Relaxed surfaces of Pd2Se2SPoRb4 (Pmma)

Miller indices refer to the conventional cell with roughly a = 20.4 Å, b = 3.8 Å, c = 7.7 Å. A slab's termination, or an adsorbate's site, needn't be the most stable one. Unless it was free, the lattice is the bulk crystal's, which may come from another functional.

A (201) slab (8 Pd, 4 Po, 16 Rb, 4 S and 8 Se atoms), relaxed in r2SCAN+rVV10:
40
Lattice="3.8197 0 0 0 25.4998 0 0 0 26.0607" pbc="T T F"
Rb 1.91 5.668 8.185
Rb 0 11.975 8.229
Rb 1.91 18.057 8.187
Rb 0 24.204 8.192
Po 1.91 1.98 8.328
Se 0 8.466 8.519
S 1.91 14.575 8.669
Se 0 20.89 8.87
Pd 0 3.041 9.918
Pd 1.91 9.337 9.893
Pd 0 15.475 9.864
Pd 1.91 21.948 10.111
S 1.91 3.967 11.127
Se 0 10.253 11.239
Se 0 23.042 11.338
Po 1.91 16.63 11.377
Rb 0 6.797 11.544
Rb 1.91 0.505 11.793
Rb 1.91 13.094 11.854
Rb 0 19.701 12.197
Rb 0 3.571 13.863
Rb 1.91 10.178 14.207
Rb 1.91 22.767 14.268
Rb 0 16.475 14.516
Se 0 0.23 14.723
Po 1.91 6.642 14.684
Se 0 13.019 14.821
S 1.91 19.305 14.934
Pd 1.91 1.324 15.949
Pd 0 20.23 16.143
Pd 0 7.797 16.197
Pd 1.91 13.935 16.167
Se 0 2.382 17.19
S 1.91 8.697 17.391
Se 0 14.806 17.541
Po 1.91 21.291 17.733
Rb 0 11.297 17.831
Rb 1.91 5.215 17.874
Rb 1.91 17.604 17.875
Rb 0 24.568 17.869

A (302) slab (16 Pd, 8 Po, 32 Rb, 8 S and 16 Se atoms), relaxed in r2SCAN+rVV10 with the first 44 atoms held:
80
Lattice="3.8197 0 0 0 46.7499 0 0 0 31.6187" pbc="T T F"
Rb 1.91 29.368 12.353
Po 1.91 25.794 12.451
Rb 0 4.858 12.644
Se 0 8.343 12.773
Pd 1.91 20.256 12.989
Se 0 32.169 13.205
Rb 0 35.653 13.333
Po 1.91 14.718 13.526
Rb 1.91 11.143 13.624
S 1.91 38.318 13.923
Rb 1.91 41.908 13.853
Pd 0 26.732 14.101
Se 0 21.138 14.359
Rb 0 1.337 14.646
Rb 0 17.703 14.679
Pd 1.91 32.895 14.663
Se 0 44.653 14.967
Pd 0 39.058 15.224
S 1.91 27.472 15.403
Rb 1.91 23.882 15.473
Rb 1.91 7.897 15.702
Po 1.91 4.323 15.799
Rb 0 30.137 15.992
Se 0 33.622 16.121
Pd 1.91 45.535 16.337
Se 0 10.698 16.553
Rb 0 14.182 16.682
Po 1.91 39.997 16.875
Rb 1.91 36.422 16.972
Rb 1.91 20.437 17.201
S 1.91 16.847 17.271
Pd 0 5.261 17.45
Se 0 46.417 17.707
Pd 1.91 11.424 18.011
Rb 0 26.616 17.995
Rb 0 42.982 18.028
Se 0 23.182 18.315
Pd 0 17.587 18.573
Rb 1.91 2.411 18.821
S 1.91 6.001 18.751
Rb 1.91 33.176 19.05
Po 1.91 29.602 19.147
Rb 0 8.666 19.341
Se 0 12.151 19.469
Rb 0 44.234 8.158
Se 0 40.962 8.493
Po 1.91 0.68 8.863
Rb 1.91 4.263 9.169
Se 0 6.959 9.843
Rb 0 10.439 9.938
Pd 1.91 41.853 9.859
Pd 0 1.476 10.604
S 1.91 13.008 10.593
Rb 1.91 16.553 10.567
Se 0 42.76 11.217
Pd 1.91 7.629 11.318
Rb 0 39.34 11.337
Rb 0 22.731 11.453
Se 0 19.375 11.603
Pd 0 13.755 11.885
S 1.91 2.172 11.961
Rb 1.91 45.477 12.043
Pd 1.91 24.096 19.685
Se 0 35.898 19.868
Rb 0 39.352 19.991
Rb 1.91 14.827 20.12
Po 1.91 18.427 20.306
Rb 1.91 45.258 20.482
S 1.91 42.001 20.572
Pd 0 30.557 20.79
Se 0 24.958 21.074
Rb 0 21.561 21.2
Pd 1.91 36.628 21.32
Pd 0 42.735 21.929
Rb 1.91 27.76 22.11
S 1.91 31.295 22.086
Rb 0 33.843 22.753
Se 0 37.311 22.791
Rb 1.91 40.047 23.466
Po 1.91 43.651 23.621

A (001) slab (8 Pd, 4 Po, 16 Rb, 4 S and 8 Se atoms), relaxed in r2SCAN+rVV10 with the first 26 atoms held:
40
Lattice="3.8197 0 0 0 20.3192 0 0 0 34.4698" pbc="T T F"
Rb 0 13.214 13.175
Rb 0 17.264 13.175
Pd 1.91 0 13.383
Pd 1.91 10.16 13.383
Rb 0 3.055 13.591
Rb 0 7.105 13.591
Se 0 10.249 15.01
Se 0 20.23 15.01
S 1.91 5.08 15.421
Po 1.91 15.239 15.653
Pd 0 5.08 16.918
Rb 1.91 1.924 17.134
Rb 1.91 8.235 17.134
Rb 1.91 12.084 17.336
Rb 1.91 18.395 17.336
Pd 0 15.239 17.552
Po 1.91 5.08 18.816
S 1.91 15.239 19.049
Se 0 0.089 19.46
Se 0 10.07 19.46
Rb 0 13.214 20.879
Rb 0 17.264 20.879
Pd 1.91 0 21.087
Pd 1.91 10.16 21.087
Rb 0 3.055 21.294
Rb 0 7.105 21.294
Po 1.91 15.239 7.986
Rb 1.91 12.161 9.817
Rb 1.91 18.318 9.817
Pd 0 15.239 9.906
S 1.91 15.239 11.438
Se 0 0.14 11.765
Se 0 10.019 11.765
Se 0 10.3 22.705
Se 0 20.179 22.705
S 1.91 5.08 23.032
Pd 0 5.08 24.563
Rb 1.91 2.002 24.653
Rb 1.91 8.158 24.653
Po 1.91 5.08 26.484

A (100) slab (4 Pd, 2 Po, 8 Rb, 2 S and 4 Se atoms), relaxed in r2SCAN+rVV10 with the first 10 atoms held:
20
Lattice="3.8197 0 0 0 7.7034 0 0 0 35.0888" pbc="T T F"
Rb 0 7.496 12.929
Po 1.91 2.27 14.954
Pd 0 4.169 14.954
S 1.91 5.666 14.954
Rb 0 7.496 16.979
Rb 1.91 3.952 18.11
Se 0 1.627 19.944
Pd 1.91 0 20.034
Se 0 6.077 20.123
Rb 1.91 3.751 21.958
Rb 1.91 3.775 8.21
Se 0 6.079 9.764
Pd 1.91 7.703 9.83
Se 0 1.619 9.949
Rb 1.91 3.969 11.849
Rb 0 0.044 23.062
S 1.91 2.062 24.787
Pd 0 3.541 25.104
Po 1.91 5.381 25.492
Rb 0 0.596 26.865
